Relaxed structures: Fdd2 PtF4(010) on Fm-3m BaSe(100)

5 cells of PtF4(010) on 6 of BaSe(100), with [100] along [011]; the film is strained by +1.4% and +1.2% in the plane and −0.5% along its normal. The learned potential PET-MAD placed the film on the substrate, for up to three pairs of terminations. DFT then relaxed up to 6 Å on each side of the interface, with the rest of the substrate held and the rest of the film rigid, and the same atoms of each slab alone.

The interface (36 Ba, 160 F, 40 Pt and 36 Se atoms), relaxed in r2SCAN+rVV10:
272
Lattice="-9.3468 0 0 -4.6734 -14.0203 0 0 0 51.84" pbc="T T F"
Se -9.345 -14.015 6.63
Se -4.672 -14.015 6.63
Se -9.345 -9.342 6.63
Se -4.672 -9.342 6.63
Se -9.345 -4.668 6.63
Se -4.672 -4.668 6.63
Ba -11.681 -11.68 6.653
Ba -7.008 -11.68 6.653
Ba -11.681 -7.006 6.653
Ba -7.008 -7.006 6.653
Ba -7.008 -2.333 6.653
Ba -2.334 -2.333 6.653
Ba -14.017 -14.015 9.883
Ba -9.344 -14.015 9.883
Se -11.682 -11.677 9.888
Se -7.008 -11.677 9.888
Ba -9.344 -9.342 9.883
Ba -4.67 -9.342 9.883
Se -7.008 -7.004 9.888
Se -2.335 -7.004 9.888
Ba -9.344 -4.668 9.883
Ba -4.67 -4.668 9.883
Se -7.008 -2.33 9.888
Se -2.335 -2.33 9.888
Ba -11.684 -11.684 13.203
Ba -7.01 -11.684 13.203
Se -9.347 -9.347 13.203
Se -4.673 -9.347 13.203
Ba -7.01 -7.01 13.203
Ba -2.337 -7.01 13.203
Se -9.347 -4.673 13.203
Se -4.673 -4.673 13.203
Ba -7.01 -2.337 13.203
Ba -2.337 -2.337 13.203
Se -4.673 0 13.203
Se 0 0 13.203
Se -11.684 -11.684 16.508
Se -7.01 -11.684 16.508
Ba -9.347 -9.347 16.508
Ba -4.673 -9.347 16.508
Se -7.01 -7.01 16.508
Se -2.337 -7.01 16.508
Ba -9.347 -4.673 16.508
Ba -4.673 -4.673 16.508
Se -7.01 -2.337 16.508
Se -2.337 -2.337 16.508
Ba -4.673 0 16.508
Ba 0 0 16.508
Se -4.694 -9.332 19.633
Se -9.3 -0.039 19.64
Se -9.285 -9.538 19.714
Ba -11.842 -11.658 19.782
Se -9.361 -4.795 19.814
Ba -6.829 -11.737 19.94
Ba -11.634 -7.214 19.871
Ba -7.066 -7.171 19.873
Ba -2.19 -2.359 19.939
Ba -7.21 -2.343 19.867
Se -4.743 -0.048 19.924
Se -4.705 -4.696 19.958
Se -10.285 -13.526 22.094
Se -5.574 -4.22 22.16
Se -1.418 -1.994 22.848
Ba -9.302 -10.171 22.907
Se -11.449 -7.92 22.853
Se -6.331 -11.3 23.019
Se -6.685 -6.093 23.031
Ba -9.953 -5.183 23.582
Ba -8.094 -1.032 24.445
Ba -7.821 -13.484 24.862
Ba -3.892 -9.936 24.856
F -3.892 -2.006 25.04
F -8.646 -9.283 25.129
F -12.968 -12.607 25.2
F -10.581 -11.125 25.186
F -9.408 -3.106 25.264
F -3.861 -7.388 25.403
Ba -4.769 -4.918 25.581
F -6.431 -2.862 25.579
F -5.817 -0.26 25.691
F -2.192 -4.667 25.785
F -0.952 -0.383 25.804
F -9.054 -5.576 25.947
F -5.989 -8.881 26.059
F -11.101 -8.871 26.334
F -8.243 -11.479 26.617
Pt -9.616 -10.086 26.59
Pt -5.021 -1.803 26.644
Pt -4.707 -13.008 26.819
Pt -9.999 -3.996 26.886
Pt -4.9 -7.64 27.05
F -4.08 -3.292 27.423
F -3.559 -0.62 27.447
F -8.318 -3.193 27.64
F -12.997 -11.551 27.673
F -8.474 -8.926 27.763
F -3.667 -6.198 27.785
F -1.436 -2.343 27.788
F -6.15 -4.704 28.066
F -10.772 -13.113 28.166
F -10.556 -10.501 28.322
F -6.17 -1.797 28.314
F -5.854 -13.309 28.388
F -6.058 -10.414 28.357
F -10.595 -7.499 28.447
F -6.058 -7.663 28.636
F -10.543 -4.829 28.6
Pt -2.35 -0.814 29.067
Pt -11.754 -11.865 29.187
Pt -7.083 -3.421 29.159
Pt -7.18 -9.187 29.261
Pt -2.401 -6.285 29.293
F -3.512 -2.098 29.807
F -12.91 -13.155 29.92
F -8.283 -10.569 29.914
F -8.096 -4.828 29.889
F -3.52 -7.65 29.95
F -8.27 -13.302 30.089
F -3.514 -10.436 30.101
F -8.249 -7.69 30.087
F -3.583 -4.849 30.07
F -8.193 -2.029 30.095
F -10.557 -11.888 30.741
F -5.829 -3.458 30.709
F -1.191 -3.396 30.748
F -1.181 -0.718 30.707
F -5.891 -11.809 30.792
F -5.919 -9.108 30.782
F -10.563 -9.01 30.789
F -10.534 -6.233 30.825
F -5.87 -6.204 30.767
F -5.895 -0.582 30.77
Pt -9.45 -13.354 31.619
Pt -4.777 -10.55 31.619
Pt -9.45 -7.746 31.619
Pt -4.777 -4.942 31.619
Pt -9.45 -2.138 31.619
F -8.312 -11.865 32.435
F -3.639 -9.06 32.435
F -8.312 -6.256 32.435
F -3.639 -3.452 32.435
F -8.312 -0.648 32.435
F -13.08 -11.877 32.458
F -8.406 -9.073 32.458
F -3.733 -6.269 32.458
F -8.406 -3.465 32.458
F -3.733 -0.661 32.458
F -10.646 -13.279 33.185
F -6.071 -13.273 33.161
F -10.745 -10.469 33.161
F -5.972 -10.475 33.185
F -10.646 -7.671 33.185
F -6.071 -7.665 33.161
F -10.745 -4.86 33.161
F -5.972 -4.867 33.185
F -6.071 -2.056 33.161
F -1.299 -2.063 33.185
Pt -7.12 -11.953 34.004
Pt -11.793 -9.149 34.004
Pt -7.12 -6.345 34.004
Pt -2.447 -3.541 34.004
Pt -7.12 -0.737 34.004
F -12.946 -13.278 34.816
F -8.272 -10.474 34.816
F -3.599 -7.67 34.816
F -8.272 -4.866 34.816
F -3.599 -2.062 34.816
F -8.139 -13.278 34.865
F -12.812 -10.474 34.865
F -8.139 -7.67 34.865
F -3.466 -4.866 34.865
F -8.139 -2.062 34.865
F -10.479 -11.869 35.537
F -5.806 -9.065 35.537
F -10.479 -6.261 35.537
F -5.806 -3.457 35.537
F -1.132 -0.653 35.537
F -5.933 -11.88 35.576
F -10.606 -9.076 35.576
F -5.933 -6.272 35.576
F -1.259 -3.468 35.576
F -5.933 -0.664 35.576
Pt -4.777 -13.354 36.395
Pt -9.45 -10.55 36.395
Pt -4.777 -7.746 36.395
Pt -9.45 -4.942 36.395
Pt -4.777 -2.138 36.395
F -12.985 -11.865 37.211
F -8.406 -11.877 37.233
F -8.312 -9.06 37.211
F -3.733 -9.073 37.233
F -8.406 -6.269 37.233
F -3.639 -6.256 37.211
F -8.312 -3.452 37.211
F -3.733 -3.465 37.233
F -8.406 -0.661 37.233
F -3.639 -0.648 37.211
F -10.745 -13.273 37.937
F -6.071 -10.469 37.937
F -10.745 -7.665 37.937
F -6.071 -4.86 37.937
F -1.398 -2.056 37.937
F -5.972 -13.279 37.961
F -10.646 -10.475 37.961
F -5.972 -7.671 37.961
F -10.646 -4.867 37.961
F -5.972 -2.063 37.961
Pt -11.793 -11.953 38.78
Pt -7.12 -9.149 38.78
Pt -2.447 -6.345 38.78
Pt -7.12 -3.541 38.78
Pt -2.447 -0.737 38.78
F -8.234 -13.287 39.64
F -12.893 -13.233 39.598
F -3.56 -10.483 39.64
F -8.22 -10.429 39.598
F -8.234 -7.679 39.64
F -3.547 -7.625 39.598
F -3.56 -4.875 39.64
F -8.22 -4.821 39.598
F -8.234 -2.071 39.64
F -3.547 -2.017 39.598
F -10.582 -11.88 40.323
F -5.909 -9.076 40.323
F -10.582 -6.272 40.323
F -5.909 -3.468 40.323
F -1.235 -0.664 40.323
F -5.856 -11.875 40.443
F -10.529 -9.071 40.443
F -5.856 -6.267 40.443
F -1.182 -3.463 40.443
F -5.856 -0.658 40.443
Pt -9.45 -13.328 41.188
Pt -4.776 -10.524 41.188
Pt -9.45 -7.72 41.188
Pt -4.776 -4.916 41.188
Pt -9.45 -2.112 41.188
F -8.379 -11.785 41.933
F -3.705 -8.981 41.933
F -8.379 -6.177 41.933
F -3.706 -3.373 41.933
F -8.379 -0.569 41.933
F -13.029 -11.777 42.084
F -8.355 -8.973 42.084
F -3.682 -6.169 42.084
F -8.356 -3.365 42.084
F -3.682 -0.561 42.084
F -10.673 -13.157 42.717
F -6 -10.353 42.717
F -10.673 -7.549 42.717
F -6 -4.745 42.717
F -1.326 -1.941 42.717
F -6.148 -13.049 42.988
F -10.822 -10.245 42.988
F -6.148 -7.441 42.988
F -10.822 -4.637 42.988
F -6.148 -1.833 42.988
Pt -7.261 -11.682 43.6
Pt -11.935 -8.878 43.6
Pt -7.261 -6.074 43.6
Pt -2.588 -3.27 43.6
Pt -7.261 -0.466 43.6
F -8.517 -12.725 44.504
F -3.843 -9.921 44.504
F -8.517 -7.117 44.504
F -3.843 -4.313 44.504
F -8.517 -1.509 44.504
F -6.272 -11.47 45.178
F -10.946 -8.666 45.178
F -6.272 -5.862 45.178
F -1.599 -3.058 45.178
F -6.272 -0.253 45.178

The strained slab of Fdd2 PtF4(010) alone (160 F and 40 Pt atoms), relaxed in r2SCAN+rVV10:
200
Lattice="-9.3468 0 0 -4.6734 -14.0203 0 0 0 33.6" pbc="T T F"
F -9.84 -13.558 7.346
F -5.143 -10.767 7.33
F -9.821 -7.977 7.317
F -5.171 -5.155 7.339
F -9.816 -2.355 7.327
F -5.181 -13.503 7.653
F -9.869 -10.708 7.654
F -5.208 -7.895 7.652
F -9.872 -5.09 7.653
F -5.208 -2.278 7.653
F -7.346 -11.987 8.36
F -12.026 -9.189 8.357
F -7.369 -6.38 8.386
F -2.682 -3.561 8.364
F -7.365 -0.772 8.389
Pt -5.51 -11.995 8.687
Pt -10.189 -9.195 8.683
Pt -5.528 -6.388 8.695
Pt -10.192 -3.579 8.684
Pt -5.524 -0.774 8.698
F -12.792 -11.938 9.029
F -8.124 -9.143 9.023
F -3.459 -6.326 9.023
F -8.124 -3.526 9.029
F -3.452 -0.719 9.022
F -10.357 -13.141 9.904
F -5.684 -10.346 9.893
F -10.364 -7.532 9.878
F -5.687 -4.741 9.904
F -1.01 -1.923 9.882
F -5.861 -13.29 10.202
F -10.54 -10.476 10.208
F -5.857 -7.694 10.2
F -10.55 -4.868 10.207
F -5.855 -2.087 10.205
Pt -11.734 -11.997 10.675
Pt -7.065 -9.204 10.67
Pt -2.391 -6.394 10.665
Pt -7.064 -3.591 10.674
Pt -2.387 -0.786 10.667
F -12.804 -13.438 11.272
F -8.131 -10.648 11.263
F -3.455 -7.843 11.257
F -8.139 -5.027 11.273
F -3.452 -2.231 11.262
F -8.264 -13.429 11.513
F -3.598 -10.619 11.507
F -8.273 -7.821 11.502
F -3.595 -5.016 11.51
F -8.268 -2.209 11.508
F -10.608 -11.984 12.309
F -5.889 -11.907 12.285
F -5.934 -9.184 12.303
F -10.567 -9.102 12.293
F -10.606 -6.378 12.296
F -5.886 -6.298 12.283
F -5.931 -3.572 12.303
F -1.217 -3.498 12.292
F -1.258 -0.767 12.3
F -5.891 -0.688 12.284
Pt -9.447 -13.448 13.095
Pt -4.773 -10.644 13.095
Pt -9.447 -7.84 13.095
Pt -4.773 -5.036 13.095
Pt -9.447 -2.232 13.095
F -13.076 -11.971 13.934
F -8.308 -11.958 13.911
F -8.403 -9.167 13.934
F -3.635 -9.154 13.911
F -3.729 -6.363 13.934
F -8.308 -6.35 13.911
F -8.403 -3.559 13.934
F -3.635 -3.546 13.911
F -3.729 -0.755 13.934
F -8.308 -0.742 13.911
F -6.068 -13.366 14.637
F -10.741 -10.562 14.637
F -6.068 -7.758 14.637
F -10.741 -4.954 14.637
F -6.068 -2.15 14.637
F -10.642 -13.373 14.661
F -5.969 -10.569 14.661
F -10.642 -7.764 14.661
F -5.969 -4.96 14.661
F -1.295 -2.156 14.661
Pt -7.116 -12.047 15.48
Pt -11.79 -9.242 15.48
Pt -7.116 -6.438 15.48
Pt -2.443 -3.634 15.48
Pt -7.116 -0.83 15.48
F -12.942 -13.372 16.292
F -8.135 -13.371 16.341
F -12.809 -10.567 16.341
F -8.269 -10.568 16.292
F -8.135 -7.763 16.341
F -3.595 -7.764 16.292
F -8.269 -4.96 16.292
F -3.462 -4.959 16.341
F -8.135 -2.155 16.341
F -3.595 -2.155 16.292
F -10.475 -11.963 17.013
F -5.802 -9.159 17.013
F -10.475 -6.355 17.013
F -5.802 -3.551 17.013
F -1.129 -0.746 17.013
F -5.929 -11.974 17.052
F -10.602 -9.17 17.052
F -5.929 -6.366 17.052
F -1.256 -3.562 17.052
F -5.929 -0.757 17.052
Pt -4.773 -13.448 17.871
Pt -9.447 -10.644 17.871
Pt -4.773 -7.84 17.871
Pt -9.447 -5.036 17.871
Pt -4.773 -2.232 17.871
F -12.982 -11.958 18.687
F -8.403 -11.971 18.709
F -8.308 -9.154 18.687
F -3.729 -9.167 18.709
F -8.403 -6.363 18.709
F -3.635 -6.35 18.687
F -3.729 -3.559 18.709
F -8.308 -3.546 18.687
F -8.403 -0.755 18.709
F -3.635 -0.742 18.687
F -10.741 -13.366 19.413
F -5.969 -13.373 19.437
F -10.642 -10.569 19.437
F -6.068 -10.562 19.413
F -10.741 -7.758 19.413
F -5.969 -7.764 19.437
F -10.642 -4.96 19.437
F -6.068 -4.954 19.413
F -5.969 -2.156 19.437
F -1.394 -2.15 19.413
Pt -11.79 -12.047 20.256
Pt -7.116 -9.242 20.256
Pt -2.443 -6.438 20.256
Pt -7.116 -3.634 20.256
Pt -2.443 -0.83 20.256
F -8.23 -13.381 21.116
F -12.89 -13.327 21.074
F -3.557 -10.577 21.116
F -8.216 -10.523 21.074
F -8.23 -7.772 21.116
F -3.543 -7.719 21.074
F -3.557 -4.968 21.116
F -8.216 -4.915 21.074
F -8.23 -2.164 21.116
F -3.543 -2.111 21.074
F -10.578 -11.974 21.799
F -5.905 -9.17 21.799
F -10.578 -6.366 21.799
F -5.905 -3.561 21.799
F -1.231 -0.757 21.799
F -5.852 -11.968 21.919
F -10.525 -9.164 21.919
F -5.852 -6.36 21.919
F -10.525 -3.556 21.919
F -5.852 -0.752 21.919
Pt -9.446 -13.421 22.665
Pt -4.773 -10.618 22.665
Pt -9.446 -7.813 22.665
Pt -4.773 -5.009 22.665
Pt -9.446 -2.205 22.665
F -8.375 -11.879 23.409
F -3.702 -9.075 23.409
F -8.375 -6.271 23.409
F -3.702 -3.467 23.409
F -8.375 -0.662 23.409
F -13.025 -11.871 23.56
F -8.352 -9.066 23.56
F -3.678 -6.262 23.56
F -8.352 -3.458 23.56
F -3.678 -0.654 23.56
F -10.67 -13.251 24.193
F -5.996 -10.447 24.193
F -10.67 -7.643 24.193
F -5.996 -4.839 24.193
F -1.323 -2.034 24.193
F -6.144 -13.142 24.464
F -10.818 -10.338 24.464
F -6.144 -7.534 24.464
F -10.818 -4.73 24.464
F -6.144 -1.926 24.464
Pt -7.258 -11.776 25.076
Pt -11.931 -8.972 25.076
Pt -7.258 -6.167 25.076
Pt -2.584 -3.363 25.076
Pt -7.258 -0.559 25.076
F -8.513 -12.819 25.98
F -3.84 -10.015 25.98
F -8.513 -7.211 25.98
F -3.84 -4.407 25.98
F -8.513 -1.602 25.98
F -6.269 -11.563 26.654
F -10.942 -8.759 26.654
F -6.269 -5.955 26.654
F -1.595 -3.151 26.654
F -6.268 -0.347 26.654
